Relaxed structures: Pmmn Cu3Sn(100) on Pm-3m FeNi3(110)

2 cells of Cu3Sn(100) on 3 of FeNi3(110), with [001] along [1-10]; the film is strained by +4.2% and −3.7% in the plane and +0.0% along its normal. The learned potential PET-MAD placed the film on the substrate, for up to three pairs of terminations. DFT then relaxed up to 6 Å on each side of the interface, with the rest of the substrate held and the rest of the film rigid, and the same atoms of each slab alone.

The interface (36 Cu, 15 Fe, 45 Ni and 12 Sn atoms), relaxed in r2SCAN+rVV10:
108
Lattice="0 4.9563 0 -10.5138 0 0 0 0 38.4" pbc="T T F"
Ni -7.009 0 7.248
Ni -3.505 0 7.248
Ni 0 0 7.248
Fe -7.009 2.478 7.248
Fe -3.505 2.478 7.248
Fe 0 2.478 7.248
Ni -8.761 1.239 8.487
Ni -5.257 1.239 8.487
Ni -1.752 1.239 8.487
Ni -8.761 3.717 8.487
Ni -5.257 3.717 8.487
Ni -1.752 3.717 8.487
Fe -7.009 0 9.726
Fe -3.505 0 9.726
Fe 0 0 9.726
Ni -7.009 2.478 9.726
Ni -3.505 2.478 9.726
Ni 0 2.478 9.726
Ni -8.761 1.239 10.965
Ni -5.257 1.239 10.965
Ni -1.752 1.239 10.965
Ni -8.761 3.717 10.965
Ni -5.257 3.717 10.965
Ni -1.752 3.717 10.965
Ni -7.009 0 12.204
Ni -3.505 0 12.204
Ni 0 0 12.204
Fe -7.009 2.478 12.204
Fe -3.505 2.478 12.204
Fe 0 2.478 12.204
Ni -8.766 1.237 13.441
Ni -5.257 1.236 13.435
Ni -1.749 1.237 13.441
Ni -8.766 3.717 13.444
Ni -5.257 3.718 13.435
Ni -1.749 3.717 13.444
Ni -7.016 2.476 14.679
Ni -3.499 2.476 14.679
Ni -0.001 2.477 14.693
Fe -7.021 4.954 14.699
Fe -3.495 4.954 14.699
Fe -0.001 4.954 14.704
Ni -8.772 1.24 15.919
Ni -5.258 1.238 15.886
Ni -1.744 1.24 15.919
Ni -8.772 3.707 15.927
Ni -5.258 3.711 15.889
Ni -1.744 3.707 15.927
Ni -7 4.952 17.13
Ni -3.518 4.952 17.131
Fe -7.001 2.477 17.194
Fe -3.517 2.476 17.193
Ni -0.002 4.948 17.17
Fe -0.001 2.474 17.263
Ni -8.71 1.235 18.347
Ni -5.258 1.242 18.321
Ni -1.809 1.234 18.346
Ni -5.259 3.71 18.325
Ni -8.7 3.715 18.379
Ni -1.82 3.712 18.378
Cu -6.852 2.483 19.844
Cu -3.682 2.485 19.846
Sn -0.017 4.886 19.961
Cu -7.876 0.099 20.313
Cu -2.694 0.096 20.29
Cu -9.291 2.4 20.395
Cu -1.253 2.395 20.4
Sn -5.286 0.002 20.491
Cu -5.279 2.908 22.267
Cu -9.293 0.862 22.383
Cu -6.735 0.921 22.442
Cu -3.825 0.919 22.435
Cu -1.275 0.855 22.379
Cu -0.022 3.189 22.435
Sn -7.876 3.379 22.395
Sn -2.683 3.381 22.387
Cu -7.914 0.184 24.538
Cu -2.65 0.183 24.536
Cu -9.235 2.369 24.521
Cu -6.57 2.385 24.523
Cu -3.987 2.385 24.52
Cu -1.327 2.368 24.517
Sn -5.281 4.833 24.503
Sn -0.025 4.841 24.56
Sn -7.908 3.393 26.622
Sn -2.651 3.393 26.622
Cu -9.208 0.897 26.658
Cu -6.612 0.899 26.657
Cu -3.951 0.897 26.658
Cu -1.355 0.899 26.657
Cu -5.28 3.08 26.662
Cu -0.024 3.08 26.662
Cu -7.909 0.125 28.761
Cu -2.652 0.125 28.761
Cu -9.19 2.437 28.775
Cu -6.626 2.44 28.776
Cu -3.933 2.437 28.775
Cu -1.369 2.44 28.776
Sn -5.28 4.872 28.779
Sn -0.023 4.872 28.779
Cu -9.186 0.943 30.816
Cu -6.632 0.947 30.815
Cu -3.929 0.943 30.816
Cu -1.375 0.947 30.815
Cu -5.28 3.127 30.858
Cu -0.024 3.127 30.858
Sn -7.912 3.418 31.151
Sn -2.655 3.418 31.151

The strained slab of Pmmn Cu3Sn(100) alone (36 Cu and 12 Sn atoms), relaxed in r2SCAN+rVV10:
48
Lattice="0 4.9563 0 -10.5138 0 0 0 0 25.6" pbc="T T F"
Sn -5.283 4.834 7.249
Sn -0.026 4.834 7.248
Cu -7.912 0.134 7.524
Cu -2.655 0.132 7.524
Cu -9.246 2.33 7.57
Cu -6.577 2.329 7.57
Cu -3.988 2.33 7.57
Cu -1.322 2.33 7.57
Cu -9.264 0.83 9.613
Cu -6.561 0.83 9.613
Cu -4.007 0.83 9.613
Cu -1.304 0.831 9.613
Cu -5.283 3.136 9.609
Cu -0.027 3.136 9.61
Sn -7.912 3.373 9.623
Sn -2.655 3.373 9.623
Cu -7.913 0.19 11.725
Cu -2.656 0.191 11.724
Cu -9.249 2.343 11.724
Cu -6.575 2.342 11.724
Cu -3.993 2.342 11.724
Cu -1.318 2.342 11.724
Sn -5.284 4.795 11.782
Sn -0.028 4.795 11.782
Sn -7.912 3.368 13.831
Sn -2.655 3.368 13.831
Cu -9.212 0.872 13.867
Cu -6.616 0.874 13.867
Cu -3.955 0.872 13.867
Cu -1.359 0.874 13.867
Cu -5.284 3.055 13.872
Cu -0.027 3.055 13.872
Cu -7.913 0.1 15.971
Cu -2.656 0.1 15.971
Cu -9.194 2.412 15.985
Cu -6.63 2.415 15.985
Cu -3.937 2.412 15.985
Cu -1.373 2.415 15.985
Sn -5.284 4.847 15.989
Sn -0.027 4.847 15.989
Cu -9.19 0.918 18.026
Cu -6.636 0.921 18.025
Cu -3.933 0.918 18.026
Cu -1.379 0.921 18.025
Cu -5.284 3.102 18.067
Cu -0.027 3.102 18.067
Sn -7.915 3.393 18.36
Sn -2.659 3.393 18.36

The interface (36 Cu, 15 Fe, 45 Ni and 12 Sn atoms), relaxed in r2SCAN+rVV10:
108
Lattice="0 4.9563 0 -10.5138 0 0 0 0 38.4" pbc="T T F"
Ni -8.761 1.239 7.203
Ni -5.257 1.239 7.203
Ni -1.752 1.239 7.203
Ni -8.761 3.717 7.203
Ni -5.257 3.717 7.203
Ni -1.752 3.717 7.203
Fe -7.009 0 8.442
Fe -3.505 0 8.442
Fe 0 0 8.442
Ni -7.009 2.478 8.442
Ni -3.505 2.478 8.442
Ni 0 2.478 8.442
Ni -8.761 1.239 9.681
Ni -5.257 1.239 9.681
Ni -1.752 1.239 9.681
Ni -8.761 3.717 9.681
Ni -5.257 3.717 9.681
Ni -1.752 3.717 9.681
Ni -7.009 0 10.921
Ni -3.505 0 10.921
Ni 0 0 10.921
Fe -7.009 2.478 10.921
Fe -3.505 2.478 10.921
Fe 0 2.478 10.921
Ni -8.761 1.239 12.16
Ni -5.257 1.239 12.16
Ni -1.752 1.239 12.16
Ni -8.761 3.717 12.16
Ni -5.257 3.717 12.16
Ni -1.752 3.717 12.16
Fe -10.511 0.003 13.395
Fe -7.011 0.003 13.395
Fe -3.504 0.002 13.397
Ni -10.511 2.481 13.404
Ni -7.01 2.481 13.404
Ni -3.504 2.48 13.398
Ni -8.76 1.24 14.641
Ni -5.26 1.243 14.641
Ni -1.746 1.243 14.641
Ni -8.76 3.721 14.647
Ni -5.261 3.724 14.638
Ni -1.745 3.724 14.637
Ni -10.508 0.004 15.871
Ni -7.011 0.003 15.871
Ni -3.502 0.013 15.862
Fe -10.508 2.482 15.912
Fe -7.011 2.482 15.912
Fe -3.502 2.486 15.88
Ni -5.253 1.248 17.14
Ni -1.751 1.248 17.14
Ni -8.759 1.258 17.135
Ni -5.255 3.723 17.113
Ni -1.749 3.723 17.113
Ni -8.759 3.732 17.157
Fe -6.969 0.037 18.274
Fe -0.034 0.037 18.274
Ni -3.501 2.483 18.305
Fe -3.501 4.949 18.271
Ni -6.974 2.487 18.387
Ni -0.028 2.488 18.387
Cu -5.111 1.311 19.816
Cu -1.888 1.311 19.816
Sn -8.755 3.551 20.05
Cu -6.083 3.857 20.307
Cu -0.909 3.858 20.311
Cu -9.998 1.114 20.438
Cu -7.511 1.113 20.439
Sn -3.496 3.66 20.544
Cu -3.496 1.665 22.337
Sn -6.088 2.139 22.416
Sn -0.904 2.138 22.417
Cu -10.008 4.568 22.437
Cu -7.498 4.567 22.436
Cu -8.753 1.944 22.473
Cu -4.945 4.629 22.47
Cu -2.048 4.628 22.472
Sn -3.496 3.594 24.547
Cu -10.054 1.128 24.558
Cu -7.451 1.128 24.558
Cu -4.793 1.145 24.557
Cu -2.197 1.145 24.558
Sn -8.753 3.596 24.603
Cu -6.127 3.896 24.575
Cu -0.865 3.895 24.575
Cu -8.752 1.839 26.7
Cu -3.496 1.839 26.7
Sn -6.123 2.151 26.66
Sn -0.867 2.151 26.66
Cu -10.084 4.614 26.695
Cu -7.423 4.611 26.696
Cu -4.827 4.614 26.695
Cu -2.167 4.611 26.696
Cu -10.098 1.198 28.814
Cu -7.405 1.195 28.813
Cu -4.842 1.198 28.814
Cu -2.148 1.195 28.813
Sn -8.752 3.63 28.818
Sn -3.495 3.63 28.818
Cu -6.124 3.839 28.8
Cu -0.868 3.839 28.8
Cu -8.752 1.886 30.896
Cu -3.496 1.886 30.896
Cu -10.104 4.661 30.853
Cu -7.401 4.657 30.854
Cu -4.847 4.661 30.853
Cu -2.144 4.657 30.854
Sn -6.127 2.176 31.189
Sn -0.87 2.176 31.189
